Relaxed surfaces of InSc8S6Se6 (P-3m1)

Miller indices refer to the conventional cell with roughly a = 7.5 Å, c = 10.9 Å. A slab's termination, or an adsorbate's site, needn't be the most stable one. Unless it was free, the lattice is the bulk crystal's, which may come from another functional.

A (0001) slab (2 In, 12 S, 16 Sc and 12 Se atoms), relaxed in r2SCAN:
42
Lattice="7.5442 0 0 0 13.067 0 0 0 25.6467" pbc="T T F"
In 0 13.053 7.751
Se 0 2.169 9.75
Se 1.884 5.44 9.739
Se 5.66 5.44 9.739
Se 3.772 8.726 9.739
Se 1.89 11.981 9.752
Se 5.655 11.981 9.752
S 0 8.732 9.939
S 3.772 2.158 9.956
Sc 3.772 4.343 11.146
Sc 1.872 7.633 11.14
Sc 5.672 7.633 11.14
Sc 1.918 1.106 11.217
Sc 5.626 1.106 11.217
Sc 0 4.394 11.178
Sc 0 10.848 11.22
Sc 3.772 10.848 11.224
S 0 -0.001 12.835
S 1.886 3.267 12.823
S 5.658 3.267 12.823
S 0 6.546 12.813
S 3.772 6.534 12.812
S 1.886 9.8 12.823
S 5.658 9.8 12.823
S 3.772 13.054 12.834
Sc 1.854 5.428 14.43
Sc 5.69 5.428 14.43
Sc 0 8.753 14.422
Sc 3.772 8.752 14.427
Sc 3.772 2.139 14.468
Sc 0 2.19 14.501
Sc 1.9 11.968 14.507
Sc 5.644 11.968 14.507
S 0 4.376 15.69
S 3.772 10.869 15.707
Se 1.888 1.094 15.908
Se 5.656 1.094 15.908
Se 3.772 4.365 15.897
Se 1.882 7.62 15.895
Se 5.662 7.62 15.895
Se 0 10.874 15.907
In 3.772 6.547 17.896

A (01-12) slab (3 In, 18 S, 24 Sc and 18 Se atoms), relaxed in r2SCAN with the first 24 atoms held:
63
Lattice="7.5442 0 0 0 16.9186 0 0 0 27.2672" pbc="T T F"
Se 1.884 15.802 11.517
Se 5.66 15.802 11.517
Se 3.772 8.683 11.6
S 0 8.552 11.763
Sc 1.862 6.937 12.035
Sc 5.683 6.937 12.035
S 0 5.046 12.597
S 3.772 5.046 12.597
In 0 13.505 12.597
Sc 1.862 3.155 13.16
Sc 5.683 3.155 13.16
S 0 1.54 13.431
Se 3.772 1.409 13.595
Se 1.884 11.209 13.678
Se 5.66 11.209 13.678
Sc 0 9.427 14.083
Sc 3.772 9.444 14.107
S 1.886 7.569 14.672
S 5.658 7.569 14.672
Sc 0 5.694 15.238
Sc 3.772 5.711 15.262
Se 1.888 3.93 15.667
Se 5.656 3.93 15.667
Se 0 13.729 15.75
Se 0 3.519 7.426
S 3.772 3.447 7.601
Sc 1.909 1.893 8.156
Sc 5.635 1.893 8.156
S 0 0.062 8.453
S 3.772 0.119 8.492
S 3.772 13.604 8.541
In 3.772 8.417 8.667
Sc 1.896 14.996 9.023
Sc 5.648 14.996 9.023
Se 0 13.32 9.214
Se 1.888 6.201 9.487
Se 5.656 6.201 9.487
Sc 0 4.419 9.937
Sc 3.772 4.415 9.932
S 1.882 2.561 10.567
S 5.662 2.561 10.567
Sc 0 0.637 11.12
Sc 3.772 0.618 11.113
S 3.772 13.647 15.898
Sc 1.928 12.012 16.172
Sc 5.617 12.012 16.172
S 0 10.071 16.692
S 3.772 10.076 16.69
In 3.772 1.173 17.096
Sc 1.901 8.143 17.34
Sc 5.643 8.143 17.34
S 3.772 6.564 17.608
Se 0 6.444 17.758
Sc 3.772 14.409 18.247
Sc 0 14.512 18.212
Se 1.924 16.155 18.464
Se 5.621 16.155 18.464
S 1.869 12.548 18.82
S 5.676 12.548 18.82
Sc 0 10.725 19.11
Sc 3.772 10.733 19.11
Se 1.89 9.099 19.835
Se 5.654 9.099 19.835

A (12-31) slab (5 In, 30 S, 40 Sc and 30 Se atoms), relaxed in r2SCAN with the first 42 atoms held:
105
Lattice="13.1304 0 0 -2.2937 16.7624 0 0 0 26.0024" pbc="T T F"
Se -0.354 2.774 11.109
Se 5.066 11.159 11.106
Sc 12.862 0.152 11.164
S 5.418 5.835 11.219
Sc 5.17 8.542 11.183
In 4.271 14.216 11.219
S 10.837 14.216 11.219
Se 5.771 0.511 11.332
Sc 5.667 3.127 11.256
Se 11.19 8.895 11.329
Sc 11.105 11.517 11.275
S 1.985 5.508 12.263
Se 7.231 13.998 12.308
S 2.167 0.297 12.423
Sc 1.927 3.032 12.383
Sc 7.84 5.978 12.432
S 7.586 8.678 12.423
Sc 7.331 11.378 12.414
Se 7.941 3.357 12.537
Sc 0.114 14.324 12.463
S 0.056 11.848 12.582
Se 11.694 0.082 13.513
Se 3.981 8.461 13.516
S 4.335 3.14 13.626
In 10.9 3.14 13.626
Sc 4.066 5.838 13.57
S 9.753 11.521 13.626
Sc 9.505 14.228 13.589
Sc 4.603 0.441 13.682
Se 10.105 6.197 13.739
Sc 10.001 8.814 13.663
Se 2.395 14.581 13.736
Se 0.729 2.922 14.715
S 6.32 11.194 14.67
Sc 0.829 0.302 14.821
S 6.502 5.983 14.829
Sc 6.261 8.718 14.789
Sc -0.955 11.664 14.838
S -1.21 14.364 14.829
Sc 6.743 3.248 14.87
Se -0.855 9.043 14.944
S 6.684 0.772 14.989
Se 12.366 2.081 6.818
S 4.749 10.512 6.877
S 5.143 5.949 7.092
S 3.382 1.383 7.481
Se 9.853 9.027 7.503
Sc 4.517 8.293 7.645
S 9.933 14.018 7.615
Sc 4.235 3.614 7.84
Se 1.841 4.904 7.848
Sc 9.738 16.586 7.777
Sc 10.076 11.513 7.941
Sc 1.057 2.507 8.535
Se 6.175 13.751 8.514
In -0.594 8.495 8.63
Sc 6.116 11.218 8.728
Se 6.668 3.251 8.831
Se -0.716 11.563 8.898
Sc 6.742 5.823 8.994
S 6.566 8.509 9.017
S -1.241 16.694 9.004
Sc -1.042 14.187 9.085
Se 2.96 8.26 9.7
S 8.445 16.594 9.81
Sc 3.524 0.416 9.85
Sc 8.285 14.098 9.866
Sc 8.943 8.637 9.965
S 8.67 11.399 10.021
Se 1.342 14.524 10.049
Sc 2.993 5.672 10.071
S 8.911 6.171 10.146
S 3.314 3.02 10.245
S 3.184 0.452 15.81
S 8.625 8.807 15.787
Se 2.869 5.721 15.993
Se 8.262 14.068 15.993
Sc 1.168 14.572 15.952
Sc 8.922 6.168 16.055
Sc 8.367 11.413 16.128
Sc 2.923 3.081 16.188
Se 9.037 3.537 16.271
Se 1.287 11.98 16.329
In 1.675 8.946 16.689
S 5.4 3.467 16.989
Sc 5.243 6.043 17.044
S 10.848 11.853 16.952
In 5.586 15.64 16.986
S 13.038 0.128 17.128
Sc 10.616 14.443 17.056
Se 5.273 8.621 17.248
Sc 10.867 9.281 17.407
Sc 5.222 0.944 17.476
S 10.052 7.055 18.087
Sc 7.743 8.229 18.187
Se 2.292 15.258 18.211
Sc -0.159 16.492 18.208
Sc 7.489 3.492 18.303
Sc -0.279 12.084 18.376
Se 2.989 2.114 18.704
Se 8.524 10.57 18.697
S 6.99 5.856 18.826
Se -0.248 9.629 18.994
Se 7.279 1.093 19.052
S -1.127 14.297 19.145

A (01-13) slab (4 In, 24 S, 32 Sc and 24 Se atoms), relaxed in r2SCAN with the first 38 atoms held:
84
Lattice="7.5442 0 0 -3.7721 22.3533 0 0 0 29.202" pbc="T T F"
S 0 5.729 12.246
S 3.772 5.729 12.246
Se -1.884 11.985 12.163
Se 1.884 11.985 12.163
Se -1.888 21.826 12.329
Se 1.888 21.826 12.329
Sc 0 10.31 12.893
Sc 3.772 10.331 12.913
Sc 1.862 3.975 13.15
Sc 5.683 3.975 13.15
S 0 2.439 13.717
Se 0 14.846 13.732
S 1.886 8.593 13.817
S 5.658 8.593 13.817
In 3.772 19.77 13.817
Se 3.772 2.341 13.901
S 3.772 14.748 13.917
Sc -1.911 13.211 14.484
Sc 1.911 13.211 14.484
Sc 0 6.856 14.72
Sc 3.772 6.877 14.741
Se -1.888 17.714 15.305
Se 1.888 17.714 15.305
S 0 11.458 15.387
S 3.772 11.458 15.387
Se 1.888 5.202 15.47
Se 5.656 5.202 15.47
Sc 3.772 16.038 16.034
Sc 0 16.059 16.054
Sc 1.911 9.704 16.291
Sc 5.634 9.704 16.291
S 3.772 8.168 16.858
Se 3.772 20.575 16.873
In 3.772 3.146 16.958
Se 0 8.07 17.042
S -1.886 14.322 16.958
S 1.886 14.322 16.958
S 0 20.477 17.058
Se 0 3.242 7.45
S 3.772 3.206 7.628
Sc 1.911 1.792 8.47
Sc 5.634 1.792 8.47
Se 1.883 6.27 8.999
Se 5.661 6.27 8.999
S 0 0.049 9.107
S 3.772 0.108 9.132
Sc 0 4.653 9.716
Sc 3.772 4.651 9.697
S 0 19.101 9.835
Sc -1.877 20.557 10.035
Sc 1.877 20.557 10.035
Se 3.772 9.129 10.607
Se 3.772 18.95 10.551
S 1.89 2.9 10.716
S 5.655 2.9 10.716
S 0 9.034 10.773
In 0 13.988 10.9
Sc 1.872 7.5 11.312
Sc 5.672 7.5 11.312
Sc 0 1.115 11.612
Sc 3.772 1.084 11.597
Sc -1.858 18.97 17.613
Sc 1.858 18.97 17.613
Sc 3.772 12.636 17.849
Sc 0 12.63 17.859
S 0 17.156 18.48
S 3.772 17.155 18.484
Se 1.889 10.934 18.622
Se 5.655 10.934 18.622
Se 1.919 1.161 18.961
Se 5.626 1.161 18.961
Sc 0 21.801 19.147
Sc 3.772 21.881 19.118
Sc -1.868 15.389 19.474
Sc 1.868 15.389 19.474
In 0 9.047 19.867
S 0 13.87 20.027
S -1.901 20.011 20.103
S 1.901 20.011 20.103
Se 3.772 13.788 20.203
Sc 0 18.284 20.721
Sc 3.772 18.279 20.726
Se -1.882 16.804 21.739
Se 1.882 16.804 21.739

A (01-11) slab (2 In, 12 S, 16 Sc and 12 Se atoms), relaxed in r2SCAN with the first 21 atoms held:
42
Lattice="7.5442 0 0 -3.7721 12.5769 0 0 0 23.9055" pbc="T T F"
S 0 8.992 10.134
Se 3.772 8.815 10.245
Sc -1.862 10.607 10.41
Sc 1.862 10.607 10.41
S 0 0 10.503
S 3.772 0 10.503
Sc 1.911 1.97 10.596
Sc 5.634 1.97 10.596
Se 0 3.762 10.762
S 3.772 3.585 10.873
Se -1.888 10.51 13.033
Se 1.888 10.51 13.033
Sc 0 12.318 13.21
Sc 3.772 12.326 13.238
S 1.886 1.697 13.295
S 5.658 1.697 13.295
In 3.772 7.985 13.295
Sc 3.772 3.645 13.351
Sc 0 3.653 13.38
Se 1.888 5.461 13.557
Se 5.656 5.461 13.557
Se -1.846 7.451 6.877
Se 1.846 7.451 6.877
In 0 5.235 7.56
Sc 3.772 8.921 7.668
Sc 0 9.041 7.668
S -1.903 10.966 7.708
S 1.903 10.966 7.708
Se 1.887 1.998 7.898
Se 5.657 1.998 7.898
Sc 0 0.204 8.02
Sc 3.772 0.203 8.016
Sc 1.864 1.507 15.787
Sc 5.68 1.507 15.787
S 3.772 12.436 15.758
Se 0 12.307 15.887
S 0 3.295 16.023
S 3.772 3.34 16.077
Sc 1.879 5.411 16.176
Sc 5.665 5.411 16.176
Se 3.772 7.072 16.496
S 0 6.553 17.082

A (02-21) slab (4 In, 24 S, 32 Sc and 24 Se atoms), relaxed in r2SCAN with the first 33 atoms held:
84
Lattice="7.5442 0 0 -3.7721 22.4644 0 0 0 27.0881" pbc="T T F"
Sc 1.862 10.297 11.559
Sc 5.683 10.297 11.559
Sc 0 21.541 11.57
Sc 3.772 21.541 11.599
S 1.886 0.95 12.138
S 5.658 0.95 12.138
S 0 12.182 12.138
S 3.772 12.182 12.138
Sc 0 2.824 12.707
Sc 3.772 2.823 12.677
Sc -1.862 14.068 12.718
Sc 1.862 14.068 12.718
Se 1.888 4.531 13.327
Se 5.656 4.531 13.327
Se 3.772 15.762 13.324
S 0 15.563 13.387
In 3.772 7.041 13.701
S 3.772 20.984 14.015
Se 1.888 9.552 14.075
Se 5.656 9.552 14.075
Se 0 20.785 14.078
Sc 1.862 0.015 14.684
Sc 5.683 0.015 14.684
Sc 0 11.259 14.695
Sc 3.772 11.259 14.725
S 0 1.9 15.264
S 3.772 1.9 15.264
S -1.886 13.132 15.264
S 1.886 13.132 15.264
Sc 1.862 3.786 15.844
Sc 5.683 3.786 15.844
Sc 0 15.005 15.803
Sc 3.772 15.006 15.832
In 0 6.033 7.2
Se 1.85 8.203 7.27
Se 5.694 8.203 7.27
S 0 19.704 7.257
Se 3.772 19.2 7.519
Sc -1.85 20.655 8.412
Sc 1.85 20.655 8.412
Sc 3.772 9.397 8.477
Sc 0 9.514 8.495
S 0 0.102 9.04
S 1.906 11.325 9.03
S 5.638 11.325 9.03
S 3.772 0.128 9.087
Sc 1.903 1.79 9.786
Sc 5.641 1.79 9.786
Sc 0 13.002 9.779
Sc 3.772 13 9.786
In 3.772 17.608 10.009
Se 0 3.555 10.102
Se -1.886 14.768 10.111
Se 1.886 14.768 10.111
S 3.772 3.377 10.211
S 0 8.795 10.842
Se 3.772 8.575 10.91
Se -1.879 19.838 10.904
Se 1.879 19.838 10.904
S 0 5.261 16.511
Se 3.772 5.469 16.469
Se -1.893 16.701 16.495
Se 1.893 16.701 16.495
S 3.772 10.702 17.176
Se 0 10.532 17.268
Se -1.89 21.777 17.268
Se 1.89 21.777 17.268
In 0 18.945 17.401
Sc 0 1.1 17.644
Sc 3.772 1.096 17.633
Sc -1.899 12.275 17.617
Sc 1.899 12.275 17.617
S 1.894 2.733 18.327
S 5.65 2.733 18.327
S 3.772 13.951 18.313
S 0 13.977 18.355
Sc 0 4.728 18.979
Sc 3.772 4.727 19.026
Sc -1.924 15.889 18.993
Sc 1.924 15.889 18.993
Se 0 17.346 19.878
S 3.772 16.868 20.118
Se 1.878 5.827 20.201
Se 5.666 5.827 20.201

A (12-32) slab (5 In, 30 S, 40 Sc and 30 Se atoms), relaxed in r2SCAN with the first 38 atoms held:
105
Lattice="13.1304 0 0 4.4611 17.9792 0 0 0 26.0742" pbc="T T F"
Sc 13.371 10.415 11.023
Sc 4.603 1.397 11.052
S 2.167 2.628 11.356
In 4.398 11.617 11.356
S 10.963 11.617 11.356
Sc 12.862 3.858 11.66
Sc 8.555 12.82 11.689
S 10.781 5.198 11.807
Se 5.771 3.575 11.938
Se 14.569 12.562 11.94
Se 6.275 14.103 11.893
Sc 3.506 4.877 12.189
Sc 12.295 13.843 12.172
S 14.214 6.062 12.478
S 9.879 15.052 12.478
Sc 11.792 7.248 12.768
Sc 7.464 16.261 12.784
Se 9.527 8.55 13.019
Se 5.19 17.542 13.016
S 4.517 6.927 13.149
Se 13.484 16.001 13.063
Sc 2.436 8.266 13.296
Sc 11.204 17.284 13.267
S 4.335 0.507 13.6
In 10.9 0.507 13.6
S 13.13 9.497 13.6
Sc 1.927 1.71 13.933
Sc 10.694 10.727 13.904
Se 12.777 2.993 14.137
S 8.613 12.067 14.051
Se 7.941 1.452 14.184
Se 3.603 10.444 14.181
Sc 5.667 2.732 14.416
Sc 14.469 11.746 14.432
S 3.251 3.942 14.722
S 12.047 12.931 14.722
Sc 13.966 5.151 15.028
Sc 9.625 14.117 15.011
Se 13.711 7.478 7.225
Se 8.769 16.106 7.413
S 1.036 1.853 7.65
Se 9.914 4.032 7.876
Sc 12.149 9.256 7.974
S 9.917 10.456 7.985
Sc 2.825 0.041 8.054
Se 5.591 12.854 8.061
Sc 12.013 2.763 8.42
Se 4.526 2.068 8.484
Sc 7.692 11.6 8.503
S 13.34 11.233 8.625
S 5.121 16.712 8.662
Sc 2.404 3.463 8.972
In 7.133 4.682 9.014
Sc 11.219 12.466 9.035
Se 8.652 7.237 9.193
Sc 6.652 14.87 9.23
S 13.216 4.744 9.28
S 8.93 13.576 9.305
Sc 10.818 5.902 9.43
Se 3.576 5.694 9.618
Se 12.308 14.724 9.624
Sc 14.429 7.017 9.672
Sc 10.002 16.004 9.827
S 12.021 8.219 10.288
Sc 0.852 0.366 10.526
Sc 9.568 9.262 10.451
S 7.745 17.241 10.476
Se 11.678 1.643 10.683
Se 2.492 9.102 10.776
Se 7.318 10.592 10.801
S 6.663 0.017 10.864
Se 11.722 6.466 15.305
Se 7.366 15.423 15.341
Se 6.895 4.908 15.375
S 15.525 13.831 15.4
Sc 4.628 6.269 15.602
Sc 13.484 15.282 15.627
S 2.198 7.357 15.806
In 8.573 7.664 15.786
S 10.999 16.367 15.825
S 1.998 0.919 16.332
Sc 8.568 17.578 16.254
Sc 12.976 8.518 16.426
Se 10.678 9.856 16.462
Se 14.517 17.383 16.606
Sc 7.906 0.77 16.685
Sc 3.545 9.788 16.707
S 5.344 1.811 16.837
Se 5.586 8.275 16.857
S 14.143 10.842 16.852
Sc 3.024 3.044 17.037
Sc 11.869 12.088 17.039
Se 13.883 4.228 17.547
Sc 15.275 12.913 17.607
Se 9.503 13.176 17.576
Sc 6.503 3.833 17.657
S 4.283 5.036 18.107
Sc 2.052 6.313 18.117
S 13.063 14.126 18.111
Sc 10.796 15.287 18.084
In 6.925 14.637 18.201
S 8.377 2.548 18.261
Se 4.213 11.691 18.271
S 13.622 7.973 18.721
Se 8.883 16.804 18.776

A (12-32) slab (5 In, 30 S, 40 Sc and 30 Se atoms), relaxed in r2SCAN with the first 42 atoms held:
105
Lattice="13.1304 0 0 4.4611 17.9792 0 0 0 27.1066" pbc="T T F"
S 14.214 6.062 11.352
S 9.879 15.052 11.352
Sc 11.792 7.248 11.642
Sc 7.464 16.261 11.658
Se 9.527 8.55 11.893
Se 13.484 16.001 11.938
Se 5.19 17.542 11.89
S 4.517 6.927 12.023
Sc 11.204 17.284 12.141
Sc 2.436 8.266 12.17
S 4.335 0.507 12.474
In 10.9 0.507 12.474
S 13.13 9.497 12.474
Sc 1.927 1.71 12.807
Sc 10.694 10.727 12.778
S 8.613 12.067 12.925
Se 12.777 2.993 13.011
Se 7.941 1.452 13.058
Se 3.603 10.444 13.056
Sc 5.667 2.732 13.291
Sc 14.469 11.746 13.307
S 3.251 3.942 13.596
S 12.047 12.931 13.596
Sc 13.966 5.151 13.902
Sc 9.625 14.117 13.886
Se 11.692 6.432 14.134
Se 7.36 15.419 14.137
Se 6.856 4.89 14.181
S 15.48 13.796 14.267
Sc 4.575 6.173 14.385
Sc 13.399 15.136 14.414
S 2.167 7.376 14.718
In 8.733 7.376 14.718
S 10.963 16.366 14.718
Sc 8.527 17.596 15.022
Sc 12.89 8.579 15.051
S 1.985 0.957 15.169
Se 5.773 8.321 15.302
Se 10.609 9.862 15.255
Se 14.566 17.313 15.299
Sc 3.499 9.601 15.534
Sc 7.84 0.635 15.55
Se 4.276 2.286 7.283
Se 9.003 7.438 7.759
In 6.222 4.439 7.905
S 13.243 4.973 7.937
Sc 2.359 3.778 8.012
Se 11.577 14.391 8.328
Sc 11.036 6.185 8.432
Se 3.663 5.878 8.543
Sc 14.44 6.976 9.059
Sc 9.944 16.114 9.064
Se 11.976 1.654 9.233
S 12.176 8.274 9.176
Se 7.603 10.835 9.163
S 7.69 17.282 9.175
Sc 9.628 9.32 9.407
Sc 1.059 0.557 9.601
Se 2.496 9.206 9.649
S 6.679 0.102 9.725
Sc 4.555 1.45 9.786
Sc 13.353 10.371 10.156
In 4.948 11.719 10.244
S 2.191 2.714 10.31
S 11.03 11.502 10.292
Sc 12.818 3.801 10.431
Se 6.57 14.178 10.376
Sc 8.65 12.706 10.539
S 10.741 5.19 10.613
Se 14.529 12.594 10.741
Se 5.772 3.579 10.761
Sc 12.241 13.865 10.773
Sc 3.512 4.906 11.116
S 5.362 1.742 15.592
S 14.21 10.814 15.778
Sc 11.723 11.999 16.11
Sc 3.101 3.01 16.252
Se 13.928 4.247 16.441
Se 9.504 13.337 16.406
Se 4.732 11.756 16.542
Sc 15.599 13.075 16.727
Sc 6.498 4.257 16.794
S 4.216 5.48 16.831
S 13.108 14.117 16.914
Sc 1.883 6.503 17.029
In 6.613 14.604 16.991
S 7.99 2.402 17.334
S 12.912 7.747 17.424
Sc 14.317 16.256 17.581
Se 8.636 16.951 17.641
Sc 10.741 15.347 17.689
Se 7.754 6.175 17.809
Sc 5.66 7.583 17.802
Sc 5.83 1.092 18.002
S 3.094 8.609 17.98
S 12.186 17.379 18.014
Sc 13.954 9.878 18.095
Se 16.456 15.09 18.12
Se 11.661 11.003 18.603
Se 4.228 2.858 18.681
Sc 4.278 10.636 18.802
S 15.181 11.841 19.23
Sc 12.935 13.068 19.257
S 6.131 9.358 19.414
S 11.288 14.6 19.93
